Relaxed crystal structures

Ga2S3 (P61), relaxed in r2SCAN:
{"group": "P6_1", "cell": {"a": 6.483, "c": 18.14}, "sites": [["Ga", "6a", 0.0059, 0.3319, 0], ["Ga", "6a", 0.0186, 0.3638, 0.6634], ["S", "6a", 0.002, 0.3453, 0.872], ["S", "6a", 0.0152, 0.3339, 0.5361], ["S", "6a", 0.0147, 0.6738, 0.7115]]}

Ga2TeSe2 (I41md), relaxed in r2SCAN:
{"group": "I4_1md", "cell": {"a": 7.341, "c": 10.826}, "sites": [["Ga", "8b", 0, 0.2252, 0], ["Te", "4a", 0, 0, 0.6027], ["Se", "8b", 0, 0.2521, 0.2233]]}

BaGa2GeSe6 (P1), relaxed in r2SCAN:
{"group": "P1", "cell": {"a": 6.549, "b": 6.607, "c": 6.688, "alpha": 99.28, "beta": 102.22, "gamma": 99.08}, "sites": [["Ba", "1a", 0, 0, 0], ["Ga", "1a", 0.5474, 0.3999, 0.8382], ["Ga", "1a", 0.8103, 0.5394, 0.4223], ["Ge", "1a", 0.3937, 0.8268, 0.5648], ["Se", "1a", 0.1294, 0.6008, 0.2884], ["Se", "1a", 0.2577, 0.1396, 0.5971], ["Se", "1a", 0.4494, 0.7398, 0.8984], ["Se", "1a", 0.5858, 0.264, 0.1523], ["Se", "1a", 0.7233, 0.8837, 0.473], ["Se", "1a", 0.8884, 0.4533, 0.761]]}

Ga2TeSe2 (Cc), relaxed in r2SCAN:
{"group": "Cc", "cell": {"a": 6.968, "b": 12.206, "c": 6.782, "beta": 108.86}, "sites": [["Ga", "4a", 0, 0.0832, 0], ["Ga", "4a", 0.0143, 0.2461, 0.5021], ["Te", "4a", 0.1157, 0.4181, 0.3471], ["Se", "4a", 0.1343, 0.2505, 0.8867], ["Se", "4a", 0.1464, 0.0793, 0.3845]]}
